Relaxed structures from a DFT study of AlMe2(OiPr) adsorbed on β-Si3N4(0001) with 6.0 F and 6.0 NH per nm²

They can include metastable forms and reference structures, such as a clean host or a free molecule. Learned potentials proposed many of the starting structures, and made any amorphous part.

A slab (AlC5F9H40N60OSi45), relaxed in r2SCAN+rVV10 with the first 60 atoms held:
161
Lattice="13.1581 0 0 -6.5791 11.3953 0 0 0 32" pbc="T T F"
H 10.907 0.976 5
H 6.859 1.361 5
H 1.971 1.461 5
H 4.328 4.775 5
H 0.28 5.159 5
H 8.55 5.26 5
H -2.251 8.573 5
H 6.859 8.957 5
H 1.971 9.058 5
H 4.546 1.866 5.36
H -0.657 2.727 5.36
H 9.268 3.005 5.359
H -2.033 5.664 5.36
H 5.922 6.525 5.36
H 2.689 6.803 5.359
H 4.546 9.463 5.36
H -0.657 10.323 5.36
H -3.89 10.602 5.359
N 8.772 0 6.197
Si 10.487 0.212 6.197
Si 7.731 1.379 6.197
Si 1.52 2.207 6.197
N -0.203 2.392 6.197
N 4.609 2.426 6.197
N 8.752 2.779 6.197
N 2.193 3.798 6.197
Si 3.908 4.011 6.197
Si 1.152 5.177 6.197
Si 8.099 6.006 6.197
N -1.97 6.225 6.197
N 6.376 6.191 6.197
N 2.173 6.577 6.197
N -4.386 7.597 6.197
Si -2.672 7.809 6.197
Si 7.731 8.975 6.197
Si 1.52 9.804 6.197
N -0.203 9.989 6.197
N 4.609 10.023 6.197
N -4.406 10.375 6.197
N 4.386 0 7.649
N 10.985 1.02 7.649
N 1.97 1.372 7.649
N 6.782 1.406 7.649
Si 5.059 1.591 7.649
Si -1.152 2.42 7.649
Si 9.251 3.586 7.649
N -2.193 3.799 7.649
N 4.406 4.818 7.649
N 0.203 5.205 7.649
N 8.549 5.171 7.649
Si -1.52 5.389 7.649
Si 5.427 6.218 7.649
Si 2.672 7.384 7.649
N 4.386 7.597 7.649
N -2.173 8.617 7.649
N 1.97 8.969 7.649
N 6.782 9.003 7.649
Si 5.059 9.188 7.649
Si -1.152 10.017 7.649
Si -3.908 11.183 7.649
N 8.771 0.001 9.103
Si 10.487 0.201 9.092
Si 7.737 1.386 9.093
Si 1.509 2.212 9.085
N -0.218 2.387 9.104
N 4.621 2.414 9.107
N 8.755 2.794 9.104
N 2.193 3.798 9.107
Si 3.913 3.999 9.095
Si 1.161 5.186 9.093
Si 8.089 6.011 9.092
N -1.956 6.215 9.104
N 6.361 6.186 9.104
N 2.176 6.594 9.105
N -4.385 7.598 9.104
Si -2.668 7.8 9.093
Si 7.739 8.983 9.093
Si 1.509 9.809 9.092
N -0.219 9.984 9.104
N 4.622 10.013 9.104
N -4.404 10.393 9.104
N 10.951 1.027 10.535
N 1.99 1.394 10.532
N 6.793 1.373 10.537
N 4.365 4.832 10.535
N 0.216 5.171 10.539
N 8.575 5.199 10.536
N -2.205 8.625 10.536
N 1.994 8.997 10.536
N 6.795 8.975 10.538
Si 5.076 1.595 10.586
Si -1.171 2.407 10.565
Si 9.242 3.603 10.57
Si -1.502 5.388 10.57
Si 5.415 6.205 10.571
Si 2.666 7.404 10.57
Si 5.078 9.188 10.572
Si -1.16 10.005 10.572
Si -3.909 11.192 10.572
N 4.387 0.001 10.675
N -2.194 3.8 10.669
N 4.387 7.6 10.673
Si 1.532 2.252 11.934
N -0.147 2.361 11.943
N 8.69 2.745 11.945
N 6.44 6.154 11.943
N -1.966 6.296 11.945
N 2.107 6.55 11.947
N -0.139 9.957 11.947
N 4.616 10.1 11.947
N -4.46 10.335 11.95
Si 10.467 0.231 11.983
Si 7.729 1.351 11.98
N 4.608 2.501 11.953
Si 3.896 4.028 11.987
Si 1.147 5.161 11.985
Si 8.127 6.017 11.982
Si -2.69 7.825 11.981
Si 7.729 8.945 11.983
Si 1.547 9.817 11.982
N 8.776 0.001 12.131
N 2.193 3.804 12.146
N -4.382 7.596 12.135
H -0.597 2.642 12.806
H 9.127 3.032 12.812
H -1.939 5.774 12.813
H 5.973 6.389 12.81
H 2.559 6.826 12.81
H 4.642 9.576 12.813
H -0.601 10.231 12.806
H -3.939 10.529 12.799
H 4.598 2.04 12.874
F 2.003 1.363 13.23
F 4.338 4.918 13.233
F -2.223 8.666 13.25
F 10.932 1.077 13.252
F 6.777 1.324 13.253
F 0.186 5.131 13.256
F 8.623 5.195 13.254
F 6.762 8.917 13.25
F 2.051 8.998 13.254
O 4.072 2.117 14.712
H 5.801 3.175 14.813
H -3.209 10.336 14.955
Al 2.545 1.401 15.131
H -4.964 10.388 15.175
H 1.141 3.544 15.38
C 5.077 2.726 15.506
C -4.022 10.868 15.461
H 0.128 2.113 15.603
H 6.185 0.885 15.708
C 1.114 2.541 15.817
H 3.945 4.549 15.758
C 5.793 1.678 16.343
C 4.489 3.83 16.371
H -3.89 10.657 16.528
H 6.623 2.121 16.9
H 1.157 2.673 16.902
H 5.276 4.359 16.913
H 5.101 1.233 17.066
H 3.795 3.413 17.108

A slab (AlC5F9H40N60OSi45), relaxed in r2SCAN+rVV10 with the first 60 atoms held:
161
Lattice="13.1581 0 0 -6.5791 11.3953 0 0 0 32" pbc="T T F"
H 10.907 0.976 5
H 6.859 1.361 5
H 1.971 1.461 5
H 4.328 4.775 5
H 0.28 5.159 5
H 8.55 5.26 5
H -2.251 8.573 5
H 6.859 8.957 5
H 1.971 9.058 5
H 4.546 1.866 5.36
H -0.657 2.727 5.36
H 9.268 3.005 5.359
H -2.033 5.664 5.36
H 5.922 6.525 5.36
H 2.689 6.803 5.359
H 4.546 9.463 5.36
H -0.657 10.323 5.36
H -3.89 10.602 5.359
N 8.772 0 6.197
Si 10.487 0.212 6.197
Si 7.731 1.379 6.197
Si 1.52 2.207 6.197
N -0.203 2.392 6.197
N 4.609 2.426 6.197
N 8.752 2.779 6.197
N 2.193 3.798 6.197
Si 3.908 4.011 6.197
Si 1.152 5.177 6.197
Si 8.099 6.006 6.197
N -1.97 6.225 6.197
N 6.376 6.191 6.197
N 2.173 6.577 6.197
N -4.386 7.597 6.197
Si -2.672 7.809 6.197
Si 7.731 8.975 6.197
Si 1.52 9.804 6.197
N -0.203 9.989 6.197
N 4.609 10.023 6.197
N -4.406 10.375 6.197
N 4.386 0 7.649
N 10.985 1.02 7.649
N 1.97 1.372 7.649
N 6.782 1.406 7.649
Si 5.059 1.591 7.649
Si -1.152 2.42 7.649
Si 9.251 3.586 7.649
N -2.193 3.799 7.649
N 4.406 4.818 7.649
N 0.203 5.205 7.649
N 8.549 5.171 7.649
Si -1.52 5.389 7.649
Si 5.427 6.218 7.649
Si 2.672 7.384 7.649
N 4.386 7.597 7.649
N -2.173 8.617 7.649
N 1.97 8.969 7.649
N 6.782 9.003 7.649
Si 5.059 9.188 7.649
Si -1.152 10.017 7.649
Si -3.908 11.183 7.649
N 8.771 -0.001 9.103
Si 10.488 0.201 9.092
Si 7.74 1.385 9.092
Si 1.508 2.211 9.093
N -0.219 2.385 9.104
N 4.621 2.416 9.104
N 8.755 2.795 9.104
N 2.194 3.798 9.106
Si 3.908 3.999 9.084
Si 1.159 5.187 9.093
Si 8.088 6.01 9.093
N -1.96 6.214 9.104
N 6.359 6.184 9.104
N 2.178 6.593 9.109
N -4.387 7.598 9.104
Si -2.67 7.799 9.093
Si 7.737 8.983 9.093
Si 1.51 9.806 9.093
N -0.219 9.984 9.105
N 4.62 10.012 9.104
N -4.404 10.392 9.104
N 10.949 1.028 10.535
N 1.995 1.399 10.537
N 6.793 1.375 10.535
N 4.375 4.827 10.53
N 0.211 5.161 10.532
N 8.568 5.197 10.537
N -2.211 8.627 10.536
N 1.994 8.995 10.536
N 6.79 8.97 10.536
Si 5.08 1.583 10.567
Si -1.165 2.406 10.57
Si 9.242 3.603 10.572
Si -1.503 5.387 10.571
Si 5.42 6.214 10.572
Si 2.657 7.396 10.591
Si 5.072 9.187 10.573
Si -1.161 10.001 10.572
Si -3.914 11.198 10.571
N 4.386 0 10.674
N 10.963 3.799 10.673
N 4.383 7.596 10.679
N -0.147 2.345 11.946
N 4.612 2.497 11.945
N 8.682 2.75 11.947
Si 3.86 4.003 11.932
N -1.967 6.302 11.943
N -0.14 9.948 11.947
N 4.607 10.098 11.946
N -4.471 10.343 11.945
Si 10.463 0.233 11.982
Si 7.725 1.355 11.983
Si 1.536 2.209 11.984
Si 1.137 5.153 11.986
Si 8.127 6.019 11.983
N 6.438 6.161 11.95
N 2.099 6.538 11.959
Si -2.694 7.829 11.983
Si 7.726 8.951 11.981
Si 1.549 9.821 11.977
N 8.77 0.008 12.128
N 2.187 3.794 12.141
N -4.387 7.6 12.134
H 4.588 1.965 12.807
H -0.609 2.61 12.807
H 9.123 3.034 12.813
H -1.927 5.783 12.813
H 6.011 6.519 12.798
H 4.597 9.562 12.806
H -0.604 10.187 12.814
H -4.032 10.626 12.813
H 2.486 6.776 12.883
F 4.372 4.876 13.224
F 0.14 5.063 13.223
F 8.638 5.195 13.248
F 6.763 8.932 13.25
F 2.069 9.015 13.245
F 10.919 1.078 13.254
F 6.761 1.332 13.252
F 2.045 1.393 13.254
F -2.232 8.671 13.254
H 0.416 7.519 14.387
O 2.752 6.346 14.77
H 5.914 7.187 15.015
Al 4.109 5.311 15.132
H 6.671 5.593 15.105
H 2.859 3.067 15.339
C 0.609 7.237 15.422
H 4.598 2.823 15.531
C 5.827 6.192 15.465
H 0.17 6.252 15.595
H 2.505 8.215 15.577
C 2.101 7.201 15.704
C 3.768 3.497 15.772
H 0.114 7.96 16.074
H 6.001 6.335 16.536
H 3.648 3.452 16.858
C 2.373 6.749 17.133
H 1.982 5.74 17.291
H 3.446 6.752 17.353
H 1.896 7.415 17.854

A slab (AlC5F9H40N60OSi45), relaxed in r2SCAN+rVV10 with the first 60 atoms held:
161
Lattice="13.1581 0 0 -6.5791 11.3953 0 0 0 32" pbc="T T F"
H 10.907 0.976 5
H 6.859 1.361 5
H 1.971 1.461 5
H 4.328 4.775 5
H 0.28 5.159 5
H 8.55 5.26 5
H -2.251 8.573 5
H 6.859 8.957 5
H 1.971 9.058 5
H 4.546 1.866 5.36
H -0.657 2.727 5.36
H 9.268 3.005 5.359
H -2.033 5.664 5.36
H 5.922 6.525 5.36
H 2.689 6.803 5.359
H 4.546 9.463 5.36
H -0.657 10.323 5.36
H -3.89 10.602 5.359
N 8.772 0 6.197
Si 10.487 0.212 6.197
Si 7.731 1.379 6.197
Si 1.52 2.207 6.197
N -0.203 2.392 6.197
N 4.609 2.426 6.197
N 8.752 2.779 6.197
N 2.193 3.798 6.197
Si 3.908 4.011 6.197
Si 1.152 5.177 6.197
Si 8.099 6.006 6.197
N -1.97 6.225 6.197
N 6.376 6.191 6.197
N 2.173 6.577 6.197
N -4.386 7.597 6.197
Si -2.672 7.809 6.197
Si 7.731 8.975 6.197
Si 1.52 9.804 6.197
N -0.203 9.989 6.197
N 4.609 10.023 6.197
N -4.406 10.375 6.197
N 4.386 0 7.649
N 10.985 1.02 7.649
N 1.97 1.372 7.649
N 6.782 1.406 7.649
Si 5.059 1.591 7.649
Si -1.152 2.42 7.649
Si 9.251 3.586 7.649
N -2.193 3.799 7.649
N 4.406 4.818 7.649
N 0.203 5.205 7.649
N 8.549 5.171 7.649
Si -1.52 5.389 7.649
Si 5.427 6.218 7.649
Si 2.672 7.384 7.649
N 4.386 7.597 7.649
N -2.173 8.617 7.649
N 1.97 8.969 7.649
N 6.782 9.003 7.649
Si 5.059 9.188 7.649
Si -1.152 10.017 7.649
Si -3.908 11.183 7.649
Si 10.488 0.2 9.093
Si 7.74 1.385 9.091
Si 1.508 2.209 9.093
N -0.219 2.385 9.106
N 4.622 2.417 9.105
N 8.756 2.793 9.103
N 2.193 3.797 9.106
Si 3.908 4 9.083
Si 1.158 5.184 9.092
Si 8.088 6.009 9.093
N -1.957 6.215 9.103
N 6.358 6.183 9.107
N 2.176 6.591 9.106
N -4.387 7.597 9.103
Si -2.671 7.799 9.092
Si 7.737 8.982 9.093
Si 1.509 9.806 9.094
N -0.219 9.984 9.105
N 4.62 10.012 9.104
N -4.404 10.392 9.104
N 2.192 11.394 9.103
N 10.947 1.025 10.537
N 1.994 1.398 10.539
N 6.794 1.372 10.535
N 4.366 4.831 10.528
N 0.21 5.164 10.534
N 8.58 5.198 10.532
N -2.21 8.626 10.536
N 1.992 8.993 10.538
N 6.792 8.97 10.536
Si 5.081 1.585 10.568
Si -1.167 2.404 10.57
Si 9.242 3.603 10.57
Si -1.507 5.387 10.57
Si 5.426 6.212 10.586
Si 2.664 7.399 10.575
Si 5.075 9.185 10.573
Si -1.162 10.001 10.572
Si -3.913 11.197 10.57
N 4.387 0.001 10.672
N 10.964 3.797 10.673
N 4.384 7.596 10.672
N -0.15 2.345 11.949
N 4.615 2.502 11.947
N 8.685 2.744 11.944
Si 3.854 4.003 11.925
N -1.965 6.301 11.944
N 2.104 6.537 11.948
N -0.142 9.95 11.946
N 4.608 10.093 11.947
N -4.466 10.339 11.942
Si 10.463 0.226 11.984
Si 7.727 1.35 11.982
Si 1.532 2.205 11.985
Si 1.135 5.152 11.982
Si 8.121 6.013 11.98
N 6.439 6.15 11.956
Si -2.697 7.827 11.982
Si 7.726 8.948 11.982
Si 1.544 9.814 11.983
N 8.77 -0.001 12.134
N 2.18 3.792 12.137
N 8.77 7.596 12.134
H 4.625 1.985 12.818
H -0.619 2.579 12.815
H 9.116 3.037 12.812
H -1.957 5.772 12.808
H 2.488 6.857 12.831
H 4.637 9.565 12.812
H -0.609 10.182 12.814
H -4.026 10.621 12.81
H 6.045 6.37 12.883
F 6.762 1.328 13.25
F 4.318 4.901 13.21
F 8.651 5.19 13.24
F 10.921 1.07 13.256
F 2.042 1.397 13.259
F 0.174 5.113 13.251
F -2.237 8.671 13.254
F 2.042 8.993 13.254
F 6.771 8.959 13.254
O 5.868 6.27 14.779
H 7.667 7.208 14.91
Al 4.522 5.236 15.139
H 2.748 7.131 15.07
H 5.71 2.954 15.211
H 1.953 5.558 15.217
H 3.964 2.754 15.41
C 2.83 6.138 15.524
C 6.898 6.81 15.587
C 4.821 3.383 15.684
H 7.884 4.905 15.826
H 5.897 8.71 15.783
C 7.535 5.73 16.448
C 6.359 7.958 16.424
H 2.717 6.298 16.602
H 4.949 3.26 16.763
H 8.383 6.129 17.009
H 7.155 8.434 17.001
H 5.603 7.592 17.125
H 6.811 5.336 17.168

A slab (AlC5F9H40N60OSi45), relaxed in r2SCAN+rVV10 with the first 60 atoms held:
161
Lattice="13.1581 0 0 -6.5791 11.3953 0 0 0 32" pbc="T T F"
H 10.907 0.976 5
H 6.859 1.361 5
H 1.971 1.461 5
H 4.328 4.775 5
H 0.28 5.159 5
H 8.55 5.26 5
H -2.251 8.573 5
H 6.859 8.957 5
H 1.971 9.058 5
H 4.546 1.866 5.36
H -0.657 2.727 5.36
H 9.268 3.005 5.359
H -2.033 5.664 5.36
H 5.922 6.525 5.36
H 2.689 6.803 5.359
H 4.546 9.463 5.36
H -0.657 10.323 5.36
H -3.89 10.602 5.359
N 8.772 0 6.197
Si 10.487 0.212 6.197
Si 7.731 1.379 6.197
Si 1.52 2.207 6.197
N -0.203 2.392 6.197
N 4.609 2.426 6.197
N 8.752 2.779 6.197
N 2.193 3.798 6.197
Si 3.908 4.011 6.197
Si 1.152 5.177 6.197
Si 8.099 6.006 6.197
N -1.97 6.225 6.197
N 6.376 6.191 6.197
N 2.173 6.577 6.197
N -4.386 7.597 6.197
Si -2.672 7.809 6.197
Si 7.731 8.975 6.197
Si 1.52 9.804 6.197
N -0.203 9.989 6.197
N 4.609 10.023 6.197
N -4.406 10.375 6.197
N 4.386 0 7.649
N 10.985 1.02 7.649
N 1.97 1.372 7.649
N 6.782 1.406 7.649
Si 5.059 1.591 7.649
Si -1.152 2.42 7.649
Si 9.251 3.586 7.649
N -2.193 3.799 7.649
N 4.406 4.818 7.649
N 0.203 5.205 7.649
N 8.549 5.171 7.649
Si -1.52 5.389 7.649
Si 5.427 6.218 7.649
Si 2.672 7.384 7.649
N 4.386 7.597 7.649
N -2.173 8.617 7.649
N 1.97 8.969 7.649
N 6.782 9.003 7.649
Si 5.059 9.188 7.649
Si -1.152 10.017 7.649
Si -3.908 11.183 7.649
N 8.772 -0.001 9.104
Si 10.488 0.202 9.093
Si 7.739 1.385 9.092
Si 1.508 2.211 9.091
N -0.218 2.388 9.102
N 4.622 2.415 9.107
N 8.756 2.793 9.103
N 2.193 3.798 9.116
Si 3.911 3.999 9.094
Si 1.161 5.186 9.091
Si 8.088 6.01 9.092
N -1.954 6.216 9.104
N 6.359 6.182 9.105
N 2.176 6.593 9.104
N -4.386 7.597 9.103
Si -2.669 7.8 9.093
Si 7.739 8.983 9.092
Si 1.509 9.807 9.093
N -0.219 9.984 9.104
N 4.621 10.012 9.104
N -4.404 10.393 9.104
N 10.952 1.028 10.535
N 1.995 1.403 10.534
N 6.795 1.373 10.537
N 4.361 4.825 10.54
N 0.218 5.168 10.536
N 8.575 5.197 10.534
N -2.206 8.626 10.536
N 1.991 8.993 10.538
N 6.793 8.968 10.535
Si 5.078 1.589 10.577
Si -1.166 2.409 10.567
Si 9.245 3.604 10.567
Si -1.502 5.389 10.57
Si 5.415 6.202 10.573
Si 2.665 7.401 10.571
Si 5.077 9.185 10.571
Si -1.161 10.004 10.572
Si -3.912 11.199 10.571
N 4.387 0 10.672
N -2.192 3.802 10.666
N 4.385 7.596 10.673
N -0.145 2.369 11.939
N 4.608 2.496 11.95
N 8.697 2.744 11.941
N 6.441 6.153 11.942
N -1.97 6.299 11.942
N 2.116 6.536 11.945
N -0.141 9.956 11.949
N 4.614 10.096 11.945
N -4.464 10.332 11.941
Si 10.468 0.23 11.982
Si 7.735 1.353 11.979
Si 1.536 2.209 11.979
Si 3.896 4.024 11.991
Si 1.145 5.153 11.982
Si 8.127 6.015 11.98
Si -2.694 7.829 11.981
Si 7.727 8.944 11.98
Si 1.546 9.815 11.984
N 8.776 -0.001 12.132
N -4.385 7.595 12.133
N 2.192 3.794 12.218
H 4.649 2.006 12.839
H -0.605 2.607 12.81
H 9.129 3.033 12.81
H -1.956 5.772 12.807
H 5.975 6.377 12.812
H 2.575 6.799 12.81
H 4.638 9.572 12.812
H -0.605 10.218 12.811
H -4.015 10.607 12.806
F 2.005 1.34 13.223
F 4.381 4.888 13.234
F 0.157 5.143 13.234
F 10.933 1.072 13.253
F 6.784 1.343 13.253
F 8.627 5.194 13.251
F -2.234 8.669 13.255
F 6.769 8.926 13.254
F 2.046 8.992 13.254
H 4.2 0.404 14.083
H 0.191 2.034 14.981
H 1.788 6.292 14.963
C 4.419 0.46 15.153
H 5.427 0.857 15.278
O 3.482 2.67 15.334
H -0.437 3.663 15.292
Al 2.14 3.743 15.285
H 3.497 5.943 15.306
C 0.363 2.96 15.534
C 2.47 5.648 15.524
H -2.192 10.839 15.553
H 2.407 0.938 15.699
C 3.414 1.352 15.862
H 0.235 2.699 16.592
H 2.29 5.884 16.58
C 3.684 1.394 17.359
H 4.671 1.821 17.546
H 3.644 0.394 17.797
H 2.942 2.016 17.866

A slab (AlC5F9H40N60OSi45), relaxed in r2SCAN+rVV10 with the first 60 atoms held:
161
Lattice="13.1581 0 0 -6.5791 11.3953 0 0 0 32" pbc="T T F"
H 10.907 0.976 5
H 6.859 1.361 5
H 1.971 1.461 5
H 4.328 4.775 5
H 0.28 5.159 5
H 8.55 5.26 5
H -2.251 8.573 5
H 6.859 8.957 5
H 1.971 9.058 5
H 4.546 1.866 5.36
H -0.657 2.727 5.36
H 9.268 3.005 5.359
H -2.033 5.664 5.36
H 5.922 6.525 5.36
H 2.689 6.803 5.359
H 4.546 9.463 5.36
H -0.657 10.323 5.36
H -3.89 10.602 5.359
N 8.772 0 6.197
Si 10.487 0.212 6.197
Si 7.731 1.379 6.197
Si 1.52 2.207 6.197
N -0.203 2.392 6.197
N 4.609 2.426 6.197
N 8.752 2.779 6.197
N 2.193 3.798 6.197
Si 3.908 4.011 6.197
Si 1.152 5.177 6.197
Si 8.099 6.006 6.197
N -1.97 6.225 6.197
N 6.376 6.191 6.197
N 2.173 6.577 6.197
N -4.386 7.597 6.197
Si -2.672 7.809 6.197
Si 7.731 8.975 6.197
Si 1.52 9.804 6.197
N -0.203 9.989 6.197
N 4.609 10.023 6.197
N -4.406 10.375 6.197
N 4.386 0 7.649
N 10.985 1.02 7.649
N 1.97 1.372 7.649
N 6.782 1.406 7.649
Si 5.059 1.591 7.649
Si -1.152 2.42 7.649
Si 9.251 3.586 7.649
N -2.193 3.799 7.649
N 4.406 4.818 7.649
N 0.203 5.205 7.649
N 8.549 5.171 7.649
Si -1.52 5.389 7.649
Si 5.427 6.218 7.649
Si 2.672 7.384 7.649
N 4.386 7.597 7.649
N -2.173 8.617 7.649
N 1.97 8.969 7.649
N 6.782 9.003 7.649
Si 5.059 9.188 7.649
Si -1.152 10.017 7.649
Si -3.908 11.183 7.649
N 8.774 0.002 9.104
Si 10.492 0.202 9.095
Si 7.741 1.386 9.091
Si 1.512 2.216 9.091
N -0.218 2.389 9.104
N 4.623 2.417 9.102
N 8.755 2.796 9.105
N 2.198 3.802 9.105
Si 3.917 4.004 9.107
Si 1.161 5.183 9.092
Si 8.083 6.009 9.092
N -1.963 6.211 9.105
N 6.358 6.186 9.1
N 2.178 6.592 9.106
N 8.77 7.596 9.108
Si -2.671 7.797 9.091
Si 7.737 8.984 9.094
Si 1.512 9.809 9.092
N -0.215 9.981 9.1
N 4.624 10.015 9.104
N -4.403 10.39 9.102
N 10.956 1.021 10.543
N 1.995 1.401 10.531
N 6.796 1.373 10.536
N 0.212 5.167 10.534
N 8.549 5.193 10.545
N -2.203 8.618 10.536
N 1.993 9.001 10.54
N 6.798 8.986 10.544
Si 5.077 1.578 10.559
Si -1.162 2.404 10.573
Si 9.239 3.603 10.574
N 4.396 4.816 10.562
Si -1.502 5.383 10.569
Si 5.413 6.212 10.565
Si 2.667 7.407 10.568
Si 5.078 9.192 10.575
Si -1.164 10 10.56
Si -3.909 11.207 10.56
N -2.19 11.388 10.645
N 10.961 3.797 10.675
N 4.387 7.603 10.656
N -0.136 2.356 11.944
N 4.592 2.455 11.934
N 8.685 2.746 11.95
N 6.43 6.226 11.95
N -1.972 6.291 11.945
N 2.102 6.559 11.944
N -0.15 9.964 11.937
N -4.447 10.356 11.942
Si 10.469 0.217 11.988
Si 7.728 1.35 11.981
Si 1.554 2.23 11.974
Si 3.921 4.017 12.04
Si 1.156 5.153 11.975
Si 8.117 6.038 11.978
Si -2.686 7.825 11.982
Si 7.745 8.974 11.981
Si 1.534 9.823 11.98
N 4.601 10.08 11.958
N 8.772 0.001 12.14
N 2.199 3.808 12.118
N -4.379 7.61 12.138
H 6.037 6.797 12.692
H 4.666 1.934 12.798
H -0.602 2.578 12.814
H 9.155 3.006 12.808
H -1.952 5.764 12.809
H 2.388 6.985 12.817
H 4.552 9.509 12.8
H -0.62 10.192 12.804
H -4.015 10.653 12.808
F 10.924 1.074 13.256
F 6.771 1.336 13.26
F 2.045 1.415 13.257
F 0.201 5.145 13.256
F 8.597 5.209 13.257
F -2.217 8.658 13.259
F 1.983 9.002 13.27
F 6.818 8.966 13.274
H 4.113 5.836 13.589
C 4.432 4.793 13.657
H 5.503 4.715 13.834
F 4.434 7.9 14.095
H 3.868 4.292 14.448
H 1.881 6.585 14.846
H 7.21 6.528 15.205
Al 4.709 6.931 15.44
C 1.963 6.577 15.945
C 6.516 6.658 16.039
H 1.716 4.434 16.054
H 1.869 8.728 16.07
H 0.206 5.346 16.18
H 0.295 7.929 16.178
O 3.335 6.515 16.32
C 1.259 5.337 16.464
C 1.344 7.859 16.471
H 6.87 7.521 16.609
H 6.6 5.783 16.686
H 1.334 5.298 17.552
H 1.408 7.882 17.561

A slab (AlC5F9H40N60OSi45), relaxed in r2SCAN+rVV10 with the first 60 atoms held:
161
Lattice="13.1581 0 0 -6.5791 11.3953 0 0 0 32" pbc="T T F"
H 10.907 0.976 5
H 6.859 1.361 5
H 1.971 1.461 5
H 4.328 4.775 5
H 0.28 5.159 5
H 8.55 5.26 5
H -2.251 8.573 5
H 6.859 8.957 5
H 1.971 9.058 5
H 4.546 1.866 5.36
H -0.657 2.727 5.36
H 9.268 3.005 5.359
H -2.033 5.664 5.36
H 5.922 6.525 5.36
H 2.689 6.803 5.359
H 4.546 9.463 5.36
H -0.657 10.323 5.36
H -3.89 10.602 5.359
N 8.772 0 6.197
Si 10.487 0.212 6.197
Si 7.731 1.379 6.197
Si 1.52 2.207 6.197
N -0.203 2.392 6.197
N 4.609 2.426 6.197
N 8.752 2.779 6.197
N 2.193 3.798 6.197
Si 3.908 4.011 6.197
Si 1.152 5.177 6.197
Si 8.099 6.006 6.197
N -1.97 6.225 6.197
N 6.376 6.191 6.197
N 2.173 6.577 6.197
N -4.386 7.597 6.197
Si -2.672 7.809 6.197
Si 7.731 8.975 6.197
Si 1.52 9.804 6.197
N -0.203 9.989 6.197
N 4.609 10.023 6.197
N -4.406 10.375 6.197
N 4.386 0 7.649
N 10.985 1.02 7.649
N 1.97 1.372 7.649
N 6.782 1.406 7.649
Si 5.059 1.591 7.649
Si -1.152 2.42 7.649
Si 9.251 3.586 7.649
N -2.193 3.799 7.649
N 4.406 4.818 7.649
N 0.203 5.205 7.649
N 8.549 5.171 7.649
Si -1.52 5.389 7.649
Si 5.427 6.218 7.649
Si 2.672 7.384 7.649
N 4.386 7.597 7.649
N -2.173 8.617 7.649
N 1.97 8.969 7.649
N 6.782 9.003 7.649
Si 5.059 9.188 7.649
Si -1.152 10.017 7.649
Si -3.908 11.183 7.649
N 8.775 0.002 9.103
Si 10.491 0.205 9.094
Si 7.738 1.385 9.092
Si 1.512 2.213 9.093
N -0.218 2.39 9.108
N 4.623 2.415 9.102
N 8.755 2.795 9.104
N 2.198 3.802 9.106
Si 3.919 4.003 9.112
Si 1.165 5.183 9.079
Si 8.085 6.009 9.092
N -1.961 6.212 9.101
N 6.358 6.187 9.103
N 2.178 6.594 9.108
N 8.771 7.596 9.107
Si -2.671 7.798 9.092
Si 7.738 8.983 9.092
Si 1.513 9.811 9.091
N -0.215 9.98 9.102
N 4.622 10.014 9.105
N -4.402 10.389 9.102
N 10.953 1.03 10.538
N 2.001 1.4 10.53
N 6.792 1.368 10.534
N 0.208 5.166 10.517
N 8.564 5.192 10.538
N -2.197 8.614 10.537
N 1.998 9.002 10.535
N 6.794 8.975 10.537
Si 5.071 1.579 10.564
Si -1.152 2.404 10.585
Si 9.243 3.598 10.572
N 4.388 4.819 10.565
Si -1.512 5.384 10.565
Si 5.414 6.205 10.57
Si 2.667 7.41 10.572
Si 5.078 9.192 10.572
Si -1.158 9.998 10.567
Si -3.913 11.201 10.566
N 10.965 3.796 10.681
N 4.387 7.601 10.678
N -2.191 11.382 10.657
N 4.594 2.462 11.934
N 8.683 2.744 11.947
Si 1.192 5.134 11.909
N 6.443 6.193 11.942
N -1.984 6.289 11.944
N 2.084 6.559 11.944
N -0.139 9.948 11.944
N 4.613 10.102 11.948
N -4.465 10.343 11.944
Si 10.463 0.234 11.982
Si 7.723 1.35 11.98
Si 1.565 2.22 11.984
N -0.125 2.35 11.956
Si 8.127 6.026 11.976
Si -2.691 7.829 11.982
Si 7.732 8.955 11.979
Si 1.547 9.818 11.981
N 8.771 0.002 12.134
N 2.206 3.804 12.126
Si 3.943 4.035 12.069
N -4.382 7.603 12.139
H 4.678 1.945 12.8
H 9.152 3.002 12.807
H -2.111 5.724 12.776
H 6.025 6.621 12.759
H 2.436 6.865 12.844
H 4.629 9.577 12.815
H -0.607 10.189 12.809
H -4.021 10.629 12.807
H -0.553 2.538 12.86
F 10.914 1.086 13.249
F 2.109 1.383 13.225
F 0.126 5.134 13.18
F 8.626 5.201 13.249
F 6.77 1.329 13.258
F -2.225 8.672 13.252
F 6.768 8.923 13.252
F 2.049 8.995 13.251
C 4.482 4.755 13.687
H 4.236 5.805 13.846
H 5.548 4.602 13.851
H 3.923 4.207 14.451
H 0.424 0.616 14.924
O 0.292 3.266 15.041
Al 0.32 4.982 15.058
F 1.833 5.709 15.064
H -2.136 5.598 15.438
H -1.132 7.049 15.401
H 12.015 1.101 15.583
H 2.533 1.925 15.641
C -1.17 6.012 15.746
C -0.078 1.024 15.803
C 0.493 2.389 16.143
C 1.973 2.321 16.491
H 0.057 0.331 16.635
H 2.364 3.314 16.725
H -1.188 6.046 16.838
H -0.053 2.778 17.019
H 2.144 1.675 17.354
